Relaxed point defects in Ga3AlP4 (P-43m)

Each is one defect in a periodic cell, named by the atoms that it adds and removes. Nearby atoms may have rearranged, and its site needn't be the most stable one. Unless it was free, the lattice is the bulk crystal's, which may come from another functional.

Mn in place of one Al atom (Al5Ga18MnP24, charge +2, atomic moments summing to 2.3 μB), loosely relaxed in r2SCAN:
48
Lattice="-5.4598 -5.4598 5.4598 -5.4598 5.4598 5.4598 -5.4598 0 -10.9197" pbc="T T T"
Ga -8.197 0.059 -8.176
P -6.836 1.389 -6.806
Ga -8.17 -2.71 -5.506
Al -5.466 -0.002 -5.444
Ga -8.195 2.739 -5.404
P -9.606 -4.134 -4.145
P -6.835 -1.381 -4.093
P -9.55 1.355 -4.089
Ga -10.964 -2.713 -2.717
Ga -8.181 -0.016 -2.722
Ga -2.748 -0.039 -2.742
Ga -10.862 2.74 -2.733
Ga -5.459 2.714 -2.723
P -6.834 -4.095 -1.381
P -9.546 -1.386 -1.373
P -4.115 -1.36 -1.368
P -12.275 1.386 -1.384
P -6.827 1.357 -1.366
P -9.553 4.105 -1.354
P -15.067 -1.294 -1.31
Ga -8.19 -2.748 -0.002
Al -10.909 0 -0.015
Al -5.473 0.001 0.014
Ga -8.189 2.712 -0.003
P -1.324 -1.303 1.315
P -9.548 -4.094 1.375
P -12.266 -1.36 1.365
P -6.832 -1.387 1.371
P -9.55 1.358 1.363
P -4.108 1.387 1.384
P -6.829 4.106 1.354
Ga -5.416 -2.713 2.712
Ga -13.633 -0.04 2.738
Ga -8.198 -0.017 2.718
Ga -10.922 2.714 2.718
Ga -5.522 2.739 2.729
P -6.774 -4.134 4.143
P -9.546 -1.381 4.089
P -4.085 -1.356 4.084
P -6.832 1.355 4.089
Al -10.916 -0.004 5.441
Ga -8.186 2.74 5.402
Mn -5.465 -5.445 5.464
Ga -8.209 -2.713 5.501
Al -5.462 0.01 5.46
P -6.839 -1.353 6.835
P -9.548 1.386 6.806
Ga -8.182 0.062 8.171

Mn in place of one Al atom (Al5Ga18MnP24, atomic moments summing to 3.7 μB), loosely relaxed in r2SCAN:
48
Lattice="-5.4598 -5.4598 5.4598 -5.4598 5.4598 5.4598 -5.4598 0 -10.9197" pbc="T T T"
P -6.85 1.377 -6.819
Ga -8.2 -2.767 -5.463
Al -5.485 0.001 -5.467
Ga -8.193 2.775 -5.458
P -9.529 -4.155 -4.059
P -6.84 -1.38 -4.103
P -9.559 1.392 -4.103
P -4.117 1.369 -4.117
Ga -13.599 0.003 -2.772
Ga -2.769 -0.007 -2.774
Ga -10.916 -2.761 -2.738
Ga -5.465 -2.732 -2.731
Ga -8.196 0.005 -2.746
Ga -10.913 2.775 -2.739
P -9.552 -1.37 -1.378
P -4.113 -1.353 -1.377
P -14.985 -1.295 -1.393
P -12.266 1.374 -1.384
P -6.829 1.362 -1.372
P -6.806 -4.088 -1.345
P -9.549 4.103 -1.349
Ga -8.193 -2.728 -0.001
Al -10.91 0.004 -0.007
Al -5.473 0.002 0.007
Ga -8.189 2.72 -0.001
P -6.831 4.105 1.348
P -12.27 -1.352 1.375
P -6.829 -1.375 1.377
P -1.397 -1.291 1.391
P -9.551 1.363 1.37
P -4.116 1.374 1.378
Ga -5.464 -2.764 2.738
Ga -10.916 -2.731 2.728
Ga -8.185 0.004 2.742
Ga -5.465 2.774 2.733
Ga -13.612 -0.007 2.773
Ga -2.78 0.009 2.768
P -6.859 -4.156 4.064
P -9.545 -1.374 4.101
P -4.119 -1.387 4.116
P -6.82 1.392 4.099
Mn -5.46 -5.454 5.459
Ga -8.185 -2.763 5.457
Al -10.899 0.005 5.466
Al -5.462 0.012 5.459
Ga -8.185 2.775 5.451
P -6.802 -1.388 6.801
P -9.528 1.378 6.819

Mn in place of one Al atom (Al5Ga18MnP24, charge -2, atomic moments summing to 3.9 μB), loosely relaxed in r2SCAN:
48
Lattice="-5.4598 -5.4598 5.4598 -5.4598 5.4598 5.4598 -5.4598 0 -10.9197" pbc="T T T"
P -6.813 1.355 -6.841
Al -5.461 0.008 -5.474
Ga -8.201 2.723 -5.498
Ga -8.202 -2.726 -5.44
P -9.548 -4.086 -4.088
P -6.813 -1.35 -4.092
P -9.557 1.363 -4.091
Ga -10.9 -2.725 -2.745
Ga -5.456 -2.723 -2.724
Ga -8.192 0.011 -2.732
Ga -2.718 0.023 -2.724
Ga -10.955 2.73 -2.734
P -6.818 -4.083 -1.353
P -4.088 -1.368 -1.362
P -9.555 -1.348 -1.353
P -12.298 1.354 -1.354
P -6.821 1.372 -1.36
P -9.556 4.093 -1.368
Ga -8.192 -2.722 0
Al -10.937 0.004 0.003
Al -5.447 0.004 -0.002
Ga -8.192 2.734 -0.001
P -4.081 1.356 1.349
P -9.566 -4.084 1.356
P -12.294 -1.37 1.36
P -6.826 -1.35 1.352
P -9.564 1.372 1.362
P -6.825 4.091 1.364
Ga -10.927 -2.723 2.723
Ga -5.477 -2.726 2.74
Ga -13.661 0.025 2.719
Ga -8.19 0.011 2.729
Ga -2.716 -0.033 2.713
Ga -5.424 2.731 2.73
P -6.829 -4.086 4.082
P -4.1 -1.351 4.101
P -9.57 -1.348 4.09
P -6.823 1.363 4.087
P -4.103 4.096 4.1
Ga -8.177 -2.725 5.433
Mn -5.464 -5.447 5.462
Al -10.922 0.007 5.473
Al -5.462 0.002 5.46
Ga -8.181 2.722 5.492
P -6.823 -1.352 6.819
P -9.565 1.354 6.835
P -6.822 4.092 6.821
Ga -8.206 -0.034 8.204

Mn in place of one Al atom (Al5Ga18MnP24, charge -4, atomic moments summing to 3.9 μB), relaxed in r2SCAN:
48
Lattice="-5.4598 -5.4598 5.4598 -5.4598 5.4598 5.4598 -5.4598 0 -10.9197" pbc="T T T"
Mn -5.467 -0.006 -10.911
P -6.815 1.347 -6.845
Al -5.448 0.001 -5.479
Ga -8.201 2.718 -5.507
Ga -8.2 -2.74 -5.439
P -9.541 -4.09 -4.081
P -6.813 -1.331 -4.107
P -9.56 1.372 -4.099
Ga -10.898 -2.736 -2.746
Ga -5.462 -2.691 -2.727
Ga -13.644 -0.032 -2.726
Ga -8.196 -0.004 -2.734
Ga -2.733 0.035 -2.741
Ga -10.96 2.716 -2.731
P -4.079 -1.356 -1.368
P -6.83 1.381 -1.378
P -9.556 4.102 -1.381
P -6.807 -4.082 -1.345
P -9.571 -1.333 -1.347
P -12.293 1.339 -1.341
Ga -8.189 -2.691 -0.002
Al -10.925 0 0.034
Al -5.462 0.006 -0.035
Ga -8.189 2.766 -0.001
P -9.573 -4.082 1.341
P -6.813 -1.334 1.348
P -4.088 1.34 1.341
P -12.307 -1.361 1.363
P -9.55 1.379 1.373
P -6.825 4.098 1.382
Ga -10.918 -2.691 2.723
Ga -5.48 -2.744 2.739
Ga -13.644 0.027 2.733
Ga -8.187 0.003 2.732
Ga -2.733 -0.031 2.726
Ga -5.418 2.711 2.731
P -6.832 -4.091 4.08
P -4.112 -1.372 4.113
P -9.571 -1.335 4.108
P -6.82 1.375 4.101
Ga -8.178 -2.748 5.431
Al -10.938 0.003 5.476
Al -5.458 0.007 5.46
Ga -8.19 2.712 5.497
P -6.807 -1.373 6.8
P -9.568 1.343 6.845
P -6.839 4.077 6.838
P -9.551 -1.369 9.542

Mn in place of one Al atom (Al5Ga18MnP24, charge -3, atomic moments summing to 3.6 μB), loosely relaxed in r2SCAN:
48
Lattice="-5.4598 -5.4598 5.4598 -5.4598 5.4598 5.4598 -5.4598 0 -10.9197" pbc="T T T"
Mn -5.468 -0.007 -10.907
P -6.819 1.348 -6.848
Al -5.455 0.005 -5.484
Ga -8.194 2.725 -5.503
Ga -8.2 -2.735 -5.44
P -9.539 -4.085 -4.08
P -6.812 -1.335 -4.103
P -9.562 1.378 -4.101
Ga -10.897 -2.733 -2.743
Ga -5.467 -2.711 -2.725
Ga -13.645 -0.033 -2.725
Ga -8.2 0.01 -2.738
Ga -2.725 0.034 -2.737
Ga -10.959 2.723 -2.726
P -4.077 -1.367 -1.377
P -6.823 1.372 -1.374
P -9.553 4.095 -1.377
P -6.812 -4.087 -1.34
P -9.563 -1.338 -1.347
P -12.292 1.343 -1.341
Ga -8.188 -2.706 0
Al -10.928 0.001 0.025
Al -5.448 0 -0.028
Ga -8.194 2.737 -0.004
P -9.571 -4.085 1.339
P -6.815 -1.334 1.346
P -4.088 1.348 1.34
P -12.299 -1.368 1.368
P -1.381 -1.377 1.383
P -9.556 1.374 1.378
P -6.835 4.088 1.375
Ga -10.917 -2.713 2.723
Ga -5.48 -2.733 2.736
Ga -13.649 0.03 2.73
Ga -8.183 0.007 2.738
Ga -2.736 -0.031 2.72
Ga -5.416 2.731 2.727
P -6.833 -4.086 4.078
P -4.111 -1.365 4.11
P -9.576 -1.337 4.103
P -6.82 1.383 4.093
Ga -8.179 -2.733 5.43
Al -10.932 0.002 5.486
Al -5.464 0.001 5.456
Ga -8.191 2.722 5.496
P -6.81 -1.367 6.806
P -9.564 1.346 6.845
P -9.546 -1.361 9.546

Mn in place of one Al atom (Al5Ga18MnP24, charge -1, atomic moments summing to 4.3 μB), relaxed in r2SCAN:
48
Lattice="-5.4598 -5.4598 5.4598 -5.4598 5.4598 5.4598 -5.4598 0 -10.9197" pbc="T T T"
P -6.819 1.358 -6.836
Al -5.457 0.007 -5.471
Ga -8.193 2.724 -5.485
Ga -8.193 -2.729 -5.442
P -9.535 -4.07 -4.072
P -6.814 -1.35 -4.095
P -9.556 1.367 -4.093
Ga -10.905 -2.729 -2.734
Ga -5.457 -2.719 -2.725
Ga -8.191 0.005 -2.732
Ga -2.728 0.024 -2.733
Ga -10.943 2.727 -2.728
P -6.819 -4.084 -1.355
P -4.088 -1.362 -1.365
P -9.559 -1.347 -1.356
P -12.292 1.359 -1.355
P -6.822 1.372 -1.368
P -9.554 4.095 -1.368
Ga -8.191 -2.716 -0.002
Al -10.93 0.006 0.009
Al -5.453 0.006 -0.009
Ga -8.191 2.736 -0.002
P -9.562 -4.084 1.352
P -12.294 -1.363 1.364
P -6.823 -1.348 1.353
P -9.559 1.372 1.366
P -4.088 1.359 1.353
P -6.828 4.095 1.365
Ga -10.924 -2.72 2.723
Ga -5.475 -2.729 2.731
Ga -13.653 0.024 2.73
Ga -8.19 0.005 2.729
Ga -2.73 -0.024 2.725
Ga -5.438 2.728 2.725
P -6.846 -4.07 4.07
P -4.102 -1.367 4.102
P -9.568 -1.35 4.093
P -6.825 1.367 4.09
P -4.081 4.075 4.077
Ga -8.188 -2.728 5.438
Mn -5.463 -5.454 5.462
Al -10.925 0.007 5.47
Al -5.461 0 5.459
Ga -8.189 2.724 5.48
P -6.82 -1.367 6.816
P -9.561 1.357 6.833
P -6.844 4.072 6.842
Ga -8.191 -0.023 8.193

Mn in place of one Al atom (Al5Ga18MnP24, charge +1, atomic moments summing to 3 μB), loosely relaxed in r2SCAN:
48
Lattice="-5.4598 -5.4598 5.4598 -5.4598 5.4598 5.4598 -5.4598 0 -10.9197" pbc="T T T"
P -9.564 -1.365 -6.813
P -6.821 1.364 -6.83
Ga -8.161 -2.726 -5.503
Al -5.455 -0.003 -5.458
Ga -8.15 2.738 -5.449
P -9.556 -4.142 -4.162
P -6.83 -1.373 -4.105
P -9.539 1.381 -4.112
P -4.09 1.365 -4.085
Ga -10.941 -2.755 -2.764
Ga -13.607 0.024 -2.762
Ga -10.875 2.778 -2.768
Ga -8.187 -0.003 -2.738
Ga -2.761 -0.028 -2.719
Ga -5.454 2.723 -2.722
P -6.835 -4.092 -1.377
P -9.55 -1.39 -1.394
P -4.138 -1.362 -1.358
P -12.257 1.396 -1.411
P -6.827 1.358 -1.363
P -9.539 4.11 -1.367
P -14.963 -1.299 -1.341
Ga -8.194 -2.738 -0.002
Al -10.902 0.008 -0.034
Al -5.482 0.005 0.033
Ga -8.187 2.722 -0.001
P -1.413 -1.29 1.347
P -12.245 -1.362 1.354
P -6.834 -1.395 1.394
P -9.551 1.36 1.36
P -4.127 1.395 1.403
P -6.838 4.115 1.368
Ga -13.62 -0.032 2.718
Ga -8.194 -0.001 2.734
Ga -10.928 2.721 2.718
Ga -5.444 -2.757 2.764
Ga -2.774 0.029 2.758
Ga -5.499 2.776 2.762
P -9.557 -1.364 4.101
P -6.837 1.382 4.108
P -6.841 -4.134 4.173
Ga -8.22 2.744 5.441
Ga -8.227 -2.715 5.496
Al -10.926 0.004 5.456
Al -5.46 0.017 5.459
Mn -5.462 5.415 5.453
P -6.818 -1.362 6.81
P -9.556 1.37 6.831

Mn in place of one Al atom (Al5Ga18MnP24, charge +1, atomic moments summing to 3.3 μB), relaxed in HSE06:
48
Lattice="-5.4598 -5.4598 5.4598 -5.4598 5.4598 5.4598 -5.4598 0 -10.9197" pbc="T T T"
P -9.563 -1.361 -6.81
P -6.818 1.355 -6.834
Ga -8.153 -2.716 -5.502
Al -5.45 -0.003 -5.468
Ga -8.146 2.732 -5.455
P -9.502 -4.093 -4.105
P -6.825 -1.358 -4.108
P -9.542 1.381 -4.118
P -4.094 1.361 -4.096
Ga -10.945 -2.742 -2.753
Ga -13.606 0.017 -2.755
Ga -10.874 2.767 -2.759
Ga -8.195 0.001 -2.74
Ga -2.772 -0.032 -2.726
P -6.832 -4.094 -1.365
P -9.557 -1.379 -1.385
P -4.144 -1.37 -1.363
P -14.933 -1.343 -1.371
P -12.256 1.391 -1.402
P -6.824 1.357 -1.37
P -9.533 4.106 -1.364
Ga -8.197 -2.734 -0.003
Al -10.907 0.01 -0.02
Al -5.479 0.006 0.021
Ga -8.185 2.715 0
P -12.243 -1.37 1.36
P -6.83 -1.387 1.384
P -1.446 -1.34 1.379
P -9.553 1.359 1.365
P -4.129 1.391 1.393
P -6.842 4.113 1.367
Ga -10.903 -2.735 2.74
Ga -13.609 -0.036 2.727
Ga -8.185 0.004 2.736
Ga -10.937 2.72 2.716
Ga -5.44 -2.744 2.754
Ga -2.776 0.026 2.751
Ga -5.497 2.768 2.755
P -6.892 -4.089 4.118
P -9.559 -1.349 4.105
P -6.833 1.381 4.115
Ga -8.229 2.736 5.442
Ga -8.233 -2.707 5.493
Al -10.93 0.004 5.464
Al -5.46 0.013 5.46
Mn -5.462 5.423 5.45
P -6.817 -1.36 6.806
P -9.56 1.361 6.836

Mn in place of one Al atom (Al5Ga18MnP24, atomic moments summing to 3.8 μB), relaxed in HSE06:
48
Lattice="-5.4598 -5.4598 5.4598 -5.4598 5.4598 5.4598 -5.4598 0 -10.9197" pbc="T T T"
P -6.843 1.372 -6.823
Ga -8.196 -2.762 -5.455
Al -5.481 -0.003 -5.474
Ga -8.191 2.768 -5.468
P -6.838 -1.369 -4.102
P -9.56 1.392 -4.109
P -4.127 1.374 -4.124
P -9.514 -4.142 -4.038
Ga -13.593 -0.004 -2.78
Ga -2.779 -0.003 -2.78
Ga -10.912 -2.754 -2.732
Ga -5.465 -2.728 -2.734
Ga -8.203 0.008 -2.744
Ga -10.912 2.764 -2.734
P -9.557 -1.362 -1.368
P -4.109 -1.356 -1.374
P -12.276 1.372 -1.381
P -6.829 1.361 -1.372
P -9.546 4.102 -1.356
P -6.797 -4.085 -1.337
Ga -8.192 -2.724 -0.001
Al -10.915 0.01 -0.003
Al -5.469 0.003 0
Mn -0.002 -0.001 0
Ga -8.189 2.724 -0.001
P -12.273 -1.355 1.368
P -6.825 -1.367 1.371
P -1.417 -1.312 1.419
P -9.55 1.363 1.37
P -4.11 1.369 1.37
P -6.831 4.103 1.355
Ga -5.469 -2.759 2.733
Ga -10.918 -2.725 2.731
Ga -8.18 0.008 2.743
Ga -5.459 2.763 2.727
Ga -13.601 -0.004 2.776
Ga -2.789 0.007 2.778
P -6.879 -4.141 4.047
P -9.549 -1.363 4.101
P -4.124 -1.395 4.122
P -6.816 1.393 4.102
Ga -8.191 -2.756 5.449
Al -10.9 0.004 5.474
Al -5.46 0.011 5.458
Ga -8.186 2.769 5.456
P -6.794 -1.394 6.792
P -9.531 1.375 6.825
P -9.508 -1.317 9.504

Mn in place of one Al atom (Al5Ga18MnP24, charge -1, atomic moments summing to 4.4 μB), relaxed in HSE06:
48
Lattice="-5.4598 -5.4598 5.4598 -5.4598 5.4598 5.4598 -5.4598 0 -10.9197" pbc="T T T"
P -6.812 1.348 -6.845
Al -5.451 0.003 -5.481
Ga -8.184 2.72 -5.496
Ga -8.189 -2.721 -5.438
P -9.52 -4.056 -4.059
P -6.807 -1.34 -4.098
P -9.559 1.377 -4.101
Ga -10.897 -2.72 -2.729
Ga -5.46 -2.717 -2.724
Ga -13.648 -0.032 -2.728
Ga -8.197 0.009 -2.739
Ga -2.732 0.029 -2.737
Ga -10.953 2.717 -2.722
P -4.081 -1.366 -1.369
P -6.826 1.373 -1.374
P -9.553 4.089 -1.377
P -6.814 -4.086 -1.346
P -9.56 -1.336 -1.347
P -12.297 1.347 -1.342
Ga -8.19 -2.713 -0.001
Al -10.931 0.006 0.023
Al -5.451 0.006 -0.024
Ga -8.191 2.737 -0.002
P -9.567 -4.085 1.344
P -6.822 -1.335 1.345
P -4.085 1.348 1.341
P -12.3 -1.366 1.367
P -9.555 1.373 1.372
P -6.83 4.088 1.375
Ga -10.922 -2.718 2.722
Ga -5.483 -2.72 2.726
Ga -13.649 0.029 2.734
Ga -8.185 0.009 2.737
Ga -2.734 -0.033 2.725
Ga -5.428 2.718 2.72
P -6.859 -4.056 4.056
P -4.108 -1.367 4.106
P -9.575 -1.341 4.096
P -6.822 1.377 4.099
P -4.07 4.058 4.065
Ga -8.191 -2.722 5.433
Mn -5.462 -5.453 5.461
Al -10.932 0.002 5.48
Al -5.461 0.002 5.459
Ga -8.198 2.719 5.492
P -6.814 -1.368 6.811
P -9.57 1.348 6.843
P -6.853 4.055 6.853

Mn in place of one Al atom (Al5Ga18MnP24, charge -2, atomic moments summing to 4.2 μB), relaxed in HSE06:
48
Lattice="-5.4598 -5.4598 5.4598 -5.4598 5.4598 5.4598 -5.4598 0 -10.9197" pbc="T T T"
P -6.816 1.349 -6.849
Al -5.459 0.008 -5.486
Ga -8.183 2.728 -5.496
Ga -8.188 -2.718 -5.436
P -9.521 -4.062 -4.061
P -6.804 -1.341 -4.094
P -9.558 1.376 -4.103
P -12.307 4.065 -4.07
Ga -10.897 -2.716 -2.73
Ga -5.462 -2.73 -2.722
Ga -13.648 -0.043 -2.725
Ga -8.199 0.015 -2.741
Ga -2.729 0.03 -2.737
Ga -10.949 2.724 -2.721
Ga -5.462 2.729 -2.737
P -4.086 -1.367 -1.372
P -6.824 1.371 -1.369
P -9.55 4.089 -1.37
P -6.812 -4.087 -1.34
P -9.556 -1.339 -1.346
P -12.296 1.348 -1.346
Ga -8.192 -2.725 0
Al -10.936 0.006 0.015
Al -5.446 0.006 -0.016
Ga -8.192 2.723 -0.001
P -9.574 -4.086 1.343
P -6.826 -1.337 1.344
P -4.082 1.349 1.342
P -12.295 -1.368 1.37
P -9.562 1.372 1.371
P -6.831 4.087 1.369
Ga -5.481 -2.715 2.723
Ga -13.651 0.03 2.733
Ga -8.183 0.016 2.738
Ga -2.733 -0.042 2.722
Ga -5.429 2.725 2.719
P -6.855 -4.061 4.055
P -4.108 -1.363 4.108
P -9.577 -1.341 4.092
P -6.821 1.375 4.099
P -4.079 4.07 4.073
Ga -8.191 -2.718 5.429
Mn -5.465 -5.448 5.463
Al -10.924 0.006 5.486
Al -5.461 -0.002 5.459
Ga -8.198 2.726 5.49
P -6.815 -1.364 6.81
P -9.563 1.348 6.844

Mn in place of one Al atom (Al5Ga18MnP24, charge +4, atomic moments summing to 3.9 μB), relaxed in HSE06:
48
Lattice="-5.4598 -5.4598 5.4598 -5.4598 5.4598 5.4598 -5.4598 0 -10.9197" pbc="T T T"
Mn -5.467 0.001 -10.909
P -6.834 1.39 -6.817
Ga -8.172 -2.713 -5.512
Al -5.465 0.007 -5.454
Ga -8.185 2.727 -5.415
P -9.535 -4.076 -4.082
P -6.833 -1.369 -4.087
P -9.556 1.359 -4.095
P -4.097 1.37 -4.08
Ga -10.956 -2.72 -2.727
Ga -8.181 -0.006 -2.746
Ga -2.739 -0.036 -2.744
Ga -10.859 2.728 -2.726
P -6.832 -4.092 -1.371
P -9.552 -1.375 -1.369
P -4.122 -1.353 -1.362
P -12.279 1.39 -1.382
P -6.84 1.36 -1.349
P -9.563 4.114 -1.346
Ga -8.174 -2.74 -0.012
Al -10.911 -0.001 -0.02
Al -5.462 0 0.013
Ga -8.188 2.729 -0.007
P -12.272 -1.358 1.373
P -6.843 -1.377 1.38
P -1.396 -1.382 1.384
P -9.566 1.36 1.37
P -4.107 1.392 1.382
P -6.834 4.11 1.35
Ga -10.909 -2.733 2.72
Ga -5.409 -2.72 2.717
Ga -13.632 -0.035 2.738
Ga -8.19 -0.008 2.721
Ga -2.742 0.038 2.742
Ga -10.919 2.725 2.715
Ga -5.521 2.73 2.721
P -6.84 -4.078 4.08
P -9.552 -1.376 4.103
P -4.088 -1.345 4.089
P -6.831 1.356 4.096
Al -10.911 0.002 5.444
Ga -8.199 2.725 5.399
Ga -8.199 -2.721 5.501
Al -5.462 -0.004 5.458
P -6.83 -1.35 6.829
P -9.546 1.385 6.817
Ga -8.175 0.033 8.172
P -9.541 -1.366 9.542

Mn in place of one Al atom (Al5Ga18MnP24, charge +2, atomic moments summing to 2.7 μB), relaxed in HSE06:
48
Lattice="-5.4598 -5.4598 5.4598 -5.4598 5.4598 5.4598 -5.4598 0 -10.9197" pbc="T T T"
P -6.826 1.374 -6.814
Ga -8.166 -2.704 -5.503
Al -5.461 0.002 -5.442
Ga -8.18 2.73 -5.411
P -9.535 -4.076 -4.081
P -6.829 -1.373 -4.092
P -9.55 1.357 -4.095
Ga -2.752 -0.042 -2.751
Ga -10.957 -2.709 -2.714
Ga -8.179 -0.004 -2.727
Ga -10.862 2.731 -2.723
Ga -5.462 2.718 -2.724
P -6.829 -4.089 -1.376
P -14.998 -1.367 -1.377
P -9.541 -1.373 -1.373
P -4.117 -1.357 -1.365
P -12.276 1.378 -1.376
P -6.824 1.362 -1.361
P -9.555 4.108 -1.35
Ga -8.189 -2.741 -0.003
Al -10.907 0 -0.011
Al -5.477 0.001 0.009
Mn -0.008 0.006 0.008
Ga -8.191 2.718 -0.003
P -6.826 4.107 1.346
P -9.549 -4.088 1.37
P -12.264 -1.358 1.363
P -6.837 -1.376 1.372
P -1.396 -1.379 1.386
P -9.554 1.36 1.359
P -4.108 1.38 1.374
Ga -5.423 -2.709 2.711
Ga -13.627 -0.042 2.746
Ga -8.2 -0.006 2.724
Ga -2.748 0.049 2.746
Ga -10.918 2.719 2.718
Ga -5.52 2.733 2.719
P -6.846 -4.077 4.078
P -9.552 -1.374 4.087
P -4.093 -1.355 4.09
P -6.83 1.357 4.092
Al -10.918 0 5.44
Ga -8.202 2.729 5.407
Ga -8.213 -2.705 5.498
Al -5.461 0.01 5.46
P -6.829 -1.353 6.829
P -9.556 1.373 6.815
Ga -8.173 0.05 8.17

Mn in place of one Al atom (Al5Ga18MnP24, charge -4, atomic moments summing to 4.1 μB), loosely relaxed in HSE06:
48
Lattice="-5.4598 -5.4598 5.4598 -5.4598 5.4598 5.4598 -5.4598 0 -10.9197" pbc="T T T"
P -6.816 1.348 -6.844
Al -5.448 -0.001 -5.484
Ga -8.193 2.719 -5.498
Ga -8.193 -2.731 -5.441
P -9.521 -4.071 -4.062
P -6.808 -1.332 -4.108
P -9.563 1.375 -4.1
Ga -10.897 -2.728 -2.736
Ga -5.463 -2.699 -2.726
Ga -13.634 -0.03 -2.733
Ga -8.196 -0.004 -2.737
Ga -2.743 0.032 -2.749
Ga -10.957 2.715 -2.728
P -4.08 -1.36 -1.371
P -6.832 1.38 -1.38
P -9.556 4.098 -1.381
P -6.802 -4.085 -1.338
P -9.57 -1.33 -1.344
P -12.289 1.338 -1.338
Ga -8.189 -2.697 -0.003
Al -10.924 -0.001 0.04
Al -5.463 0.005 -0.042
Mn -0.004 0.001 0.004
Ga -8.19 2.76 -0.001
P -9.577 -4.085 1.335
P -6.814 -1.333 1.343
P -4.091 1.338 1.338
P -12.305 -1.361 1.369
P -9.547 1.378 1.377
P -6.828 4.096 1.382
Ga -10.916 -2.698 2.723
Ga -5.482 -2.735 2.731
Ga -13.638 0.026 2.744
Ga -8.185 0.002 2.735
Ga -2.739 -0.029 2.731
Ga -5.422 2.709 2.724
P -6.856 -4.071 4.06
P -4.114 -1.372 4.114
P -9.576 -1.335 4.108
P -6.818 1.377 4.101
Ga -8.188 -2.739 5.434
Al -10.938 0.002 5.482
Al -5.458 0.009 5.459
Ga -8.197 2.708 5.493
P -6.803 -1.374 6.799
P -9.569 1.344 6.848
P -6.857 4.063 6.851
P -9.53 -1.388 9.523

Mn in place of one Al atom (Al5Ga18MnP24, charge -3, atomic moments summing to 3.9 μB), relaxed in HSE06:
48
Lattice="-5.4598 -5.4598 5.4598 -5.4598 5.4598 5.4598 -5.4598 0 -10.9197" pbc="T T T"
P -6.817 1.349 -6.841
Al -5.456 0.005 -5.477
Ga -8.19 2.726 -5.494
Ga -8.194 -2.731 -5.439
P -9.521 -4.071 -4.061
P -6.812 -1.341 -4.1
P -9.561 1.374 -4.101
Ga -10.897 -2.729 -2.735
Ga -5.461 -2.714 -2.725
Ga -13.64 -0.033 -2.734
Ga -8.197 0.01 -2.738
Ga -2.735 0.027 -2.742
Ga -10.95 2.723 -2.725
P -4.086 -1.362 -1.366
P -6.824 1.374 -1.371
P -9.556 4.097 -1.372
P -6.809 -4.085 -1.342
P -9.562 -1.338 -1.35
P -12.291 1.345 -1.346
Ga -8.19 -2.711 -0.001
Al -10.926 0.005 0.021
Al -5.455 0.005 -0.021
Mn -0.005 -0.004 0.006
Ga -8.192 2.74 -0.003
P -9.573 -4.085 1.341
P -6.818 -1.338 1.348
P -4.089 1.348 1.344
P -12.294 -1.363 1.363
P -1.398 -1.392 1.399
P -9.557 1.375 1.371
P -6.828 4.094 1.37
Ga -10.92 -2.716 2.722
Ga -5.48 -2.73 2.731
Ga -13.643 0.026 2.737
Ga -8.185 0.009 2.734
Ga -2.74 -0.031 2.73
Ga -5.429 2.726 2.724
P -6.855 -4.071 4.057
P -4.113 -1.368 4.113
P -9.573 -1.34 4.098
P -6.821 1.375 4.097
Ga -8.186 -2.73 5.43
Al -10.928 0.004 5.478
Al -5.462 0.001 5.458
Ga -8.193 2.724 5.49
P -6.808 -1.37 6.804
P -9.565 1.347 6.838
P -9.527 -1.384 9.523
